Relaxed crystal structures

NaPd3N (Pm-3m), relaxed in r2SCAN:
{"group": "Pm-3m", "cell": {"a": 4.16}, "sites": [["Na", "1a", 0, 0, 0], ["Pd", "3c", 0, 0.5, 0.5], ["N", "1b", 0.5, 0.5, 0.5]]}

Ni3ZnN (Cmcm), relaxed in r2SCAN:
{"group": "Cmcm", "cell": {"a": 2.694, "b": 9.972, "c": 7.603}, "sites": [["Zn", "4c", 0, 0.2483, 0.25], ["N", "4a", 0, 0, 0], ["Ni", "4c", 0, 0.9852, 0.25], ["Ni", "8f", 0, 0.6333, 0.0186]]}

Ni3PbN (Pm-3m), relaxed in r2SCAN:
{"group": "Pm-3m", "cell": {"a": 3.922}, "sites": [["Pb", "1a", 0, 0, 0], ["Ni", "3c", 0, 0.5, 0.5], ["N", "1b", 0.5, 0.5, 0.5]]}

Ni3GaN (Pm-3m), relaxed in r2SCAN:
{"group": "Pm-3m", "cell": {"a": 3.745}, "sites": [["Ga", "1a", 0, 0, 0], ["Ni", "3c", 0, 0.5, 0.5], ["N", "1b", 0.5, 0.5, 0.5]]}

LiNi3N (Cmcm), relaxed in r2SCAN:
{"group": "Cmcm", "cell": {"a": 2.706, "b": 9.648, "c": 7.659}, "sites": [["Li", "4c", 0, 0.2387, 0.25], ["N", "4a", 0, 0, 0], ["Ni", "4c", 0, 0.9827, 0.25], ["Ni", "8f", 0, 0.6317, 0.0059]]}
